Relaxed structures: Fm-3m Cu(100) on I4/mmm Nd2O2Te(103)

11 cells of Cu(100) on 2 of Nd2O2Te(103), with [012] along [010]; the film is strained by +3.4% and −1.3% in the plane and −1.2% along its normal. The learned potential PET-MAD placed the film on the substrate, for up to three pairs of terminations. DFT then relaxed up to 6 Å on each side of the interface, with the rest of the substrate held and the rest of the film rigid, and the same atoms of each slab alone.

The interface (Cu77Nd28O28Te14), relaxed in r2SCAN+rVV10:
147
Lattice="-8.0912 0 0 -2.0228 -8.8423 0 0 0 44.8" pbc="T T F"
O -8.089 -4.859 6.559
O -4.044 -4.859 6.559
Nd -8.093 -7.117 7.273
Nd -4.047 -7.117 7.273
Nd -6.072 -3.977 7.28
Nd -2.027 -3.977 7.28
Te -8.097 -1.057 7.256
Te -4.051 -1.057 7.256
O -6.069 -6.2 8.036
O -2.023 -6.2 8.036
O -8.09 -7.539 9.547
O -4.045 -7.539 9.547
Te -8.091 -3.827 10.242
Te -4.045 -3.827 10.242
Nd -6.07 -0.994 10.176
Nd -2.025 -0.994 10.176
Nd -6.069 -6.673 10.396
Nd -2.023 -6.673 10.396
O -8.091 -0.091 11.032
O -4.046 -0.091 11.032
O -6.068 -1.464 12.551
O -2.023 -1.464 12.551
Nd -6.068 -3.699 13.222
Nd -2.023 -3.699 13.222
Te -8.091 -6.579 13.286
Te -4.046 -6.579 13.286
Nd -8.091 -0.616 13.35
Nd -4.046 -0.616 13.35
O -8.091 -2.852 14.022
O -4.046 -2.852 14.022
O -6.068 -4.24 15.493
O -2.023 -4.24 15.493
Nd -6.068 -6.476 16.165
Nd -2.023 -6.476 16.165
Te -6.068 -0.513 16.229
Te -2.023 -0.513 16.229
Nd -8.091 -3.393 16.293
Nd -4.046 -3.393 16.293
O -8.091 -5.628 16.964
O -4.046 -5.628 16.964
O -6.068 -7.016 18.436
O -2.023 -7.016 18.436
Nd -8.091 -0.41 19.107
Nd -4.046 -0.41 19.107
Nd -8.091 -6.169 19.235
Nd -4.046 -6.169 19.235
Te -6.068 -3.289 19.171
Te -2.023 -3.289 19.171
O -8.091 -8.405 19.907
O -4.046 -8.405 19.907
O -8.088 -0.936 21.389
O -4.048 -0.932 21.384
Nd -4.052 -3.172 22.045
Te -6.081 -6.067 22.125
Nd -8.092 -3.178 22.076
Te -2.026 -6.079 22.153
Nd -6.067 -0.079 22.198
Nd -2.023 -0.095 22.183
O -6.075 -2.312 22.848
O -2.023 -2.32 22.834
O -4.051 -3.72 24.293
O -8.102 -3.72 24.358
Nd -4.041 -5.98 24.938
Nd -8.121 -5.93 25.115
Nd -6.051 -2.889 25.125
Nd -2.053 -2.849 25.129
Te -10.064 -8.797 25.184
Te -6.024 -8.826 25.154
O -6.027 -5.186 25.701
O -2.11 -5.073 25.8
Cu -4.649 -8.178 27.62
Cu -2.206 -7.42 27.638
Cu -5.611 -5.665 27.636
Cu -7.435 -1.002 27.645
Cu -5.035 -0.12 27.645
Cu -3.057 -4.914 27.658
Cu -4.072 -2.522 27.84
Cu -8.765 -4.105 27.888
Cu -1.699 -1.751 27.902
Cu -7.952 -6.547 27.956
Cu -6.46 -3.275 27.979
Cu -3.904 -6.551 29.34
Cu -8.685 -8.211 29.487
Cu -6.245 -7.364 29.468
Cu -1.54 -5.778 29.514
Cu -4.761 -4.198 29.488
Cu -2.424 -3.369 29.539
Cu -5.71 -1.643 29.517
Cu -3.337 -0.866 29.519
Cu -0.961 -0.061 29.494
Cu -7.175 -4.955 29.587
Cu -8.117 -2.461 29.573
Cu -4.612 -8.122 31.275
Cu -2.242 -7.347 31.27
Cu -7.939 -6.572 31.279
Cu -5.527 -5.759 31.27
Cu -3.159 -4.969 31.274
Cu -8.853 -4.14 31.274
Cu -6.434 -3.316 31.266
Cu -4.07 -2.527 31.263
Cu -1.692 -1.704 31.278
Cu -7.385 -0.897 31.297
Cu -4.976 -0.099 31.287
Cu -8.666 -8.151 33.048
Cu -6.275 -7.347 33.048
Cu -3.885 -6.543 33.048
Cu -1.494 -5.74 33.048
Cu -7.195 -4.936 33.048
Cu -4.804 -4.132 33.048
Cu -2.413 -3.328 33.048
Cu -8.114 -2.524 33.048
Cu -5.723 -1.72 33.048
Cu -3.333 -0.917 33.048
Cu -0.942 -0.113 33.048
Cu -4.62 -8.151 34.777
Cu -2.229 -7.347 34.777
Cu -7.93 -6.543 34.777
Cu -5.539 -5.74 34.777
Cu -3.149 -4.936 34.777
Cu -8.849 -4.132 34.777
Cu -6.459 -3.328 34.777
Cu -4.068 -2.524 34.777
Cu -1.677 -1.72 34.777
Cu -7.378 -0.917 34.777
Cu -4.988 -0.113 34.777
Cu -8.666 -8.152 36.535
Cu -6.276 -7.348 36.535
Cu -3.885 -6.544 36.535
Cu -1.495 -5.74 36.535
Cu -7.195 -4.936 36.535
Cu -4.805 -4.133 36.535
Cu -2.414 -3.329 36.535
Cu -8.115 -2.525 36.535
Cu -5.724 -1.721 36.535
Cu -3.334 -0.917 36.535
Cu -0.943 -0.113 36.535
Cu -4.621 -8.151 38.23
Cu -2.231 -7.348 38.23
Cu -7.931 -6.544 38.23
Cu -5.541 -5.74 38.23
Cu -3.15 -4.936 38.23
Cu -8.851 -4.132 38.23
Cu -6.46 -3.328 38.23
Cu -4.07 -2.525 38.23
Cu -1.679 -1.721 38.23
Cu -7.38 -0.917 38.23
Cu -4.989 -0.113 38.23

The strained slab of Fm-3m Cu(100) alone (Cu77), relaxed in r2SCAN+rVV10:
77
Lattice="-8.0912 0 0 -2.0228 -8.8423 0 0 0 24" pbc="T T F"
Cu -7.935 -6.542 6.75
Cu -5.544 -5.738 6.75
Cu -3.154 -4.935 6.75
Cu -8.854 -4.13 6.75
Cu -6.463 -3.326 6.75
Cu -4.073 -2.522 6.75
Cu -4.625 -8.149 6.75
Cu -2.234 -7.346 6.75
Cu -1.682 -1.717 6.75
Cu -7.382 -0.914 6.75
Cu -4.992 -0.111 6.75
Cu -8.67 -8.149 8.457
Cu -6.28 -7.345 8.457
Cu -3.889 -6.542 8.457
Cu -1.498 -5.738 8.456
Cu -7.199 -4.934 8.456
Cu -4.808 -4.13 8.457
Cu -2.418 -3.326 8.456
Cu -8.118 -2.522 8.457
Cu -5.728 -1.718 8.457
Cu -3.337 -0.915 8.457
Cu -0.946 -0.111 8.458
Cu -4.624 -8.149 10.226
Cu -2.234 -7.345 10.226
Cu -7.934 -6.541 10.226
Cu -5.544 -5.737 10.226
Cu -3.153 -4.934 10.226
Cu -8.854 -4.13 10.226
Cu -6.463 -3.326 10.226
Cu -4.073 -2.522 10.226
Cu -1.682 -1.719 10.226
Cu -7.383 -0.915 10.226
Cu -4.992 -0.111 10.226
Cu -8.67 -8.149 12.001
Cu -6.279 -7.345 12.001
Cu -3.889 -6.542 12.001
Cu -1.498 -5.738 12.001
Cu -7.199 -4.934 12.001
Cu -4.808 -4.13 12.001
Cu -2.418 -3.326 12.001
Cu -8.118 -2.522 12.001
Cu -5.728 -1.718 12.001
Cu -3.337 -0.915 12.001
Cu -0.947 -0.111 12.001
Cu -4.624 -8.149 13.731
Cu -2.233 -7.345 13.731
Cu -7.934 -6.542 13.731
Cu -5.543 -5.738 13.731
Cu -3.153 -4.934 13.731
Cu -8.853 -4.13 13.731
Cu -6.463 -3.326 13.731
Cu -4.072 -2.522 13.731
Cu -1.682 -1.718 13.731
Cu -7.382 -0.915 13.731
Cu -4.992 -0.111 13.731
Cu -8.671 -8.15 15.489
Cu -6.28 -7.346 15.489
Cu -3.889 -6.542 15.489
Cu -1.499 -5.738 15.489
Cu -7.199 -4.934 15.489
Cu -4.809 -4.131 15.489
Cu -2.418 -3.327 15.489
Cu -8.119 -2.523 15.489
Cu -5.728 -1.719 15.489
Cu -3.338 -0.915 15.489
Cu -0.947 -0.111 15.489
Cu -4.625 -8.149 17.183
Cu -2.235 -7.346 17.183
Cu -7.935 -6.542 17.183
Cu -5.545 -5.738 17.183
Cu -3.154 -4.934 17.183
Cu -8.855 -4.13 17.183
Cu -6.464 -3.326 17.183
Cu -4.074 -2.522 17.183
Cu -1.683 -1.719 17.183
Cu -7.384 -0.915 17.183
Cu -4.993 -0.111 17.183
